Relaxed structures: amorphous C57B26N17 at 3.122 g/cm³

A learned potential made each cell by melting and quenching, and DFT then relaxed it at 0 K.

A cell of the glass, at a fixed density (B27C58N17), relaxed in r2SCAN+rVV10:
102
Lattice="8.6731 0 0 0 8.6731 0 0 0 8.6731" pbc="T T T"
C 3.676 0.645 0.118
C 6.535 2.604 0.083
C 2.651 8.467 0.293
B 0.196 6.422 0.365
N 7.701 7.231 0.516
C 4.049 1.939 0.584
B 7.949 2.259 0.678
N 1.782 4 0.81
C 2.276 5.375 0.806
N 1.449 0.168 0.922
C 5.521 1.842 0.941
B 6.246 0.539 1.199
B 4.465 4.606 1.162
B 8.613 8.336 1.318
N 7.713 0.858 1.42
B 7.032 4.463 1.44
N 3.525 5.598 1.544
B 6.618 6.859 1.494
B 0.654 4.274 1.609
C 0.98 5.803 1.567
N 5.739 7.893 1.713
B 1.871 1.235 1.805
N 3.108 2.094 1.763
C 8.084 3.399 1.839
N 4.935 3.68 2.259
N 6.785 5.626 2.321
C 3.574 6.652 2.453
B 4.657 7.798 2.607
B 3.624 3.104 2.661
N 8.613 7.63 2.689
C 1.044 6.561 2.848
B 7.326 1.103 2.989
C 2.426 7.064 3.031
C 1.057 1.156 3.094
C 7.856 2.623 3.154
B 5.814 4.325 3.317
C 8.524 0.152 3.486
B 7.603 6.397 3.48
C 0.622 2.43 3.61
C 4.634 0.33 3.657
C 5.796 1.094 3.776
N 2.916 3.739 3.836
C 1.978 0.603 4.039
B 1.42 3.588 4.01
C 6.937 3.369 4.052
C 0.321 5.937 4.115
C 2.485 7.95 4.128
N 4.979 5.023 4.346
C 3.38 0.458 4.434
B 3.485 5.043 4.401
N 6.605 6.955 4.417
B 5.826 2.397 4.592
B 5.381 6.356 4.629
C 0.487 4.554 4.785
C 0.05 8.451 4.918
C 7.802 3.842 5.169
C 0.603 6.931 5.228
C 1.155 0.639 5.278
B 3.293 3.282 5.367
C 2.048 7.299 5.378
C 1.031 2.07 5.494
B 3.135 6.25 5.597
N 4.523 6.999 5.621
C 6.609 7.808 5.646
B 5.181 8.387 5.624
N 4.897 2.983 5.654
C 7.659 0.101 5.816
B 5.371 4.43 5.912
C 3.149 0.787 5.961
C 2.512 2.162 6.05
C 8.439 2.594 5.982
C 6.921 4.596 6.112
C 0.959 4.644 6.274
C 1.977 8.553 6.255
B 7.536 1.475 6.524
C 2.464 4.241 6.494
C 0.317 6.076 6.531
C 4.477 0.738 6.568
C 7.498 5.788 6.787
C 4.977 2.127 6.896
C 3.127 5.417 6.949
C 6.577 6.938 6.938
C 4.605 5.136 7.136
C 5.127 6.531 7.067
N 8.259 0.073 7.25
B 0.938 8.171 7.343
C 2.678 2.959 7.353
B 8.653 3.7 7.354
C 6.337 1.805 7.492
C 7.345 4.508 7.582
C 0.988 6.628 7.771
C 4.676 0.087 7.936
C 4.371 7.384 7.926
C 4.096 2.869 7.973
B 7.136 7.999 7.98
C 2.379 6.066 8.109
C 6.04 0.482 8.252
N 0.305 2.603 8.296
B 1.647 3.03 8.437
C 4.819 4.251 8.358
C 3.136 7.24 8.394
C 6.365 4.092 8.668

A cell of the glass, at a fixed density (B27C58N17), relaxed in r2SCAN+rVV10:
102
Lattice="8.6731 0 0 0 8.6731 0 0 0 8.6731" pbc="T T T"
C 0.625 4.919 0.082
B 5.601 0.016 0.214
C 2.492 3.03 0.174
C 2.58 1.497 0.318
N 4.591 7.551 0.369
C 0.787 8.11 0.429
C 0.14 0.681 0.505
C 6.791 2.776 0.842
C 4.625 4.597 0.752
N 7.033 4.214 0.976
B 2.375 6.3 1.124
B 3.545 3.577 1.31
C 4.365 2.227 1.424
C 0.602 2.949 1.424
C 1.82 7.895 1.423
C 1.067 5.426 1.47
B 2.215 0.791 1.642
B 4.788 6.816 1.572
C 0.685 1.432 1.697
C 5.788 2.205 1.743
C 7.875 3.251 1.717
B 5.851 4.942 1.702
C 6.056 0.666 1.782
B 7.494 7.079 1.765
N 6.204 6.399 1.908
B 1.481 4.087 2.09
N 3.551 6.233 2.268
C 0.19 6.313 2.313
C 3.831 1.167 2.434
B 7.33 8.631 2.451
C 4.961 0.264 2.667
N 2.779 3.908 2.732
C 1.174 7.394 2.738
C 8.567 0.812 2.917
C 5.983 3.052 3.117
C 7.499 3.185 3.132
B 2.668 7.051 3.147
C 5.337 4.449 3.206
B 3.742 4.962 3.193
C 2.743 1.394 3.296
N 8.146 5.753 3.405
B 6.775 6.358 3.475
C 5.385 8.198 3.735
C 0.808 8.491 3.674
C 8.019 1.929 3.815
B 2.533 2.854 3.759
N 6.75 7.892 3.834
B 8.128 4.403 4.064
C 2.205 0.412 4.241
N 5.723 2.266 4.269
C 5.914 5.37 4.334
C 3.105 7.867 4.397
C 6.798 1.646 4.716
C 0.484 2.283 4.676
C 4.564 7.645 4.731
C 0.671 3.66 4.802
C 3.348 5.51 4.866
C 2.463 6.67 4.923
N 3.169 3.117 5.107
C 4.742 6.092 5.052
C 0.39 8.037 5.118
C 7.048 4.84 5.246
B 4.606 2.435 5.289
B 1.127 1.005 5.381
B 7.591 7.559 5.403
C 1.208 6.836 5.454
N 3.927 1.25 5.821
C 2.953 4.391 5.785
C 6.586 1.119 6.007
C 1.335 4.305 6.008
C 7.755 5.968 6.1
C 5.164 7.861 6.162
B 2.882 2.133 6.284
B 6.73 3.756 6.252
C 0.715 5.736 6.316
N 5.338 3.202 6.449
C 5.123 6.474 6.416
C 6.646 8.443 6.384
N 1.489 1.667 6.708
B 4.148 0.238 6.789
B 4.08 4.034 7.043
B 5.89 1.963 7.182
B 0.718 3.099 7.154
C 7.792 3.304 7.287
N 2.873 8.349 7.329
C 5.663 5.785 7.503
C 7.087 5.852 7.587
B 2.032 0.772 7.74
N 3.419 2.893 7.723
C 1.199 5.991 7.851
C 6.985 8.445 7.911
N 4.932 1.023 7.962
B 7.704 7.153 8.005
C 4.767 4.882 8.114
C 7.113 2.246 8.161
N 0.423 7.178 8.216
B 3.354 7.356 8.234
N 2.591 6.134 8.305
C 7.737 0.929 8.353
B 7.773 4.658 8.353
C 4.01 1.814 8.637
C 1.12 3.473 8.661

A cell of the glass, at a fixed density (B25C56N17), relaxed in r2SCAN+rVV10:
98
Lattice="8.5642 0 0 0 8.5642 0 0 0 8.5642" pbc="T T T"
C 7.487 0.574 0.25
C 2.714 2.189 0.238
C 1.439 5.024 0.321
C 3.784 4.562 0.416
B 2.362 8.148 0.484
N 0.471 2.974 0.55
B 7.78 3.847 0.585
C 0.39 6.027 0.736
C 6.132 7.127 0.781
B 8.056 1.883 1.04
N 6.722 2.8 1.025
C 2.914 3.417 1.138
C 6.55 8.371 1.097
N 2.384 1.062 1.152
C 1.442 3.914 1.325
B 1.17 7.318 1.28
C 8.088 5.117 1.623
C 4.478 5.251 1.589
B 3.793 1.024 1.764
C 5.628 6.241 1.826
C 6.825 5.39 2.228
B 1.292 1.022 2.349
N 4.582 2.138 2.325
B 6.022 2.405 2.262
C 6.282 0.281 2.387
C 3.632 3.235 2.423
C 8.386 1.704 2.521
C 0.523 4.334 2.514
N 1.194 8.066 2.517
C 4.328 4.458 2.656
N 3.798 8.473 2.705
C 7.106 1.124 3.078
B 2.601 7.369 3.131
C 8.428 3.088 3.224
C 6.437 4.535 3.214
C 5.357 6.878 3.164
C 5.176 8.319 3.226
N 2.44 5.935 3.431
C 6.975 3.309 3.462
N 2.013 1.71 3.559
B 2.703 3.014 3.618
B 0.97 5.433 3.726
B 3.08 0.743 3.936
C 5.119 4.625 3.875
B 0.755 7.908 3.971
N 0.094 6.605 4.135
C 5.063 6.099 4.187
N 2.307 8.062 4.396
C 6.568 1.269 4.502
C 5.313 0.445 4.589
N 0.29 0.515 4.7
C 0.373 3.01 4.69
C 1.165 1.677 4.768
C 6.566 2.797 4.793
C 2.579 3.962 4.836
B 2.888 5.467 4.756
C 1.132 4.333 4.993
C 4.086 1.189 5.085
C 5.318 3.655 5.173
B 7.723 6.542 5.183
C 7.653 0.625 5.384
C 4.869 6.477 5.592
C 7.797 2.921 5.676
N 7.113 5.336 5.663
C 2.592 7.768 5.745
B 5.566 7.954 5.654
N 7.149 7.795 5.76
C 4.409 2.648 5.858
B 2.906 2.947 5.904
B 5.728 5.109 5.904
C 3.377 6.473 5.936
C 2.014 1.646 6.041
C 3.172 0.553 6.175
B 7.896 4.289 6.424
C 0.806 4.887 6.448
C 7.892 1.648 6.486
C 1.339 7.533 6.607
C 0.615 6.371 6.835
C 0.857 1.5 7.041
N 5.549 0.172 7.095
B 6.41 7.582 7.068
C 0.825 0.071 7.396
B 4.81 2.544 7.414
B 4.031 0.369 7.527
B 6.666 1.271 7.494
C 1.672 4.291 7.519
B 3.151 6.506 7.495
N 7.179 4.11 7.774
C 6.093 5.034 7.885
B 1.402 2.68 7.963
C 6.619 6.46 8.107
C 8.243 6.668 8.077
B 6.251 2.924 8.205
C 4.992 4.185 8.155
C 2.705 5.234 8.195
N 3.441 7.731 8.242
C 8.399 8.181 8.208
N 4.006 1.671 8.318

A cell of the glass, at a fixed density (B27C58N17), relaxed in r2SCAN+rVV10:
102
Lattice="8.6731 0 0 0 8.6731 0 0 0 8.6731" pbc="T T T"
C 3.909 3.428 0.012
B 3.589 1.947 0.106
B 4.795 4.904 0.155
C 6.08 5.842 0.224
C 0.9 1.257 0.299
C 2.789 4.366 0.335
N 3.466 5.689 0.349
C 0.862 6.13 0.46
N 1.084 8.622 0.523
C 8.018 4.086 0.606
N 4.404 8.061 0.612
C 6.092 2.654 0.727
C 8.165 6.537 0.885
C 6.842 0.363 0.992
B 5.149 6.893 1.012
C 5.027 3.577 1.091
C 7.194 5.34 1.125
N 3.234 1.435 1.399
C 6.081 1.488 1.417
C 0.399 1.896 1.491
B 1.98 6.015 1.546
B 3.747 0.092 1.635
C 8.555 3.213 1.827
C 2.364 4.489 1.764
B 0.882 8.329 1.926
C 8.167 7.307 2.141
C 7.156 8.285 2.198
N 5.3 6.511 2.364
N 0.701 1.046 2.46
C 4.671 3.609 2.469
B 1.176 3.873 2.533
B 6.344 5.585 2.525
B 3.268 2.1 2.725
C 3.505 4.39 2.696
N 1.64 7.175 2.661
C 5.642 1.335 2.854
N 3.748 8.391 3.123
C 7.583 3.131 3.186
B 5.884 2.894 3.337
C 0.336 6.592 3.288
C 6.598 0.242 3.373
C 4.234 1.111 3.516
N 1.949 2.703 3.472
C 0.614 5.071 3.539
B 4.725 7.177 3.56
C 0.99 1.611 3.725
B 7.918 4.526 3.802
B 2.388 7.929 3.791
C 3.172 4.961 3.936
N 6.778 5.402 3.926
N 8.316 2.122 4.187
C 5.96 7.879 4.33
C 1.454 0.389 4.504
B 7.58 0.797 4.515
C 1.771 5.026 4.452
C 3.931 6.122 4.547
B 2.455 3.597 4.632
C 6.937 6.775 4.7
C 8.47 7.026 4.727
C 5.533 2.537 4.797
C 4.606 1.373 4.966
C 2.779 6.959 5.046
C 0.053 8.494 4.966
B 8.014 2.955 5.417
B 6.243 5.491 5.381
C 5.48 0.144 5.517
C 4.704 5.509 5.662
C 1.825 5.906 5.688
C 2.204 0.727 5.778
C 6.477 2.624 5.845
C 6.678 1.059 5.923
N 2.909 3.146 5.983
C 0.413 6.311 6.013
B 3.474 1.69 6.11
N 0.248 3.628 6.228
B 2.995 8.036 6.239
C 3.785 4.422 6.438
C 4.685 7.969 6.432
C 0.027 0.008 6.477
C 1.18 0.843 6.71
N 6.891 5.053 6.699
B 8.434 4.991 6.793
C 2.608 5.29 6.849
C 4.923 6.563 6.841
B 1.557 3.209 6.943
C 7.511 0.746 7.125
C 0.188 7.326 7.097
B 6.201 3.635 7.156
C 4.672 3.981 7.523
C 6.322 6.181 7.502
N 3.797 1.273 7.59
N 2.686 7.606 7.621
C 1.043 1.859 7.705
B 3.414 6.322 7.682
B 8.053 2.057 7.767
N 1.81 4.382 7.877
B 3.911 8.51 7.885
B 7.591 7.205 8.141
B 1.3 7.442 8.237
C 0.471 4.922 8.316
C 7.131 3.085 8.433
C 7.149 8.648 8.357
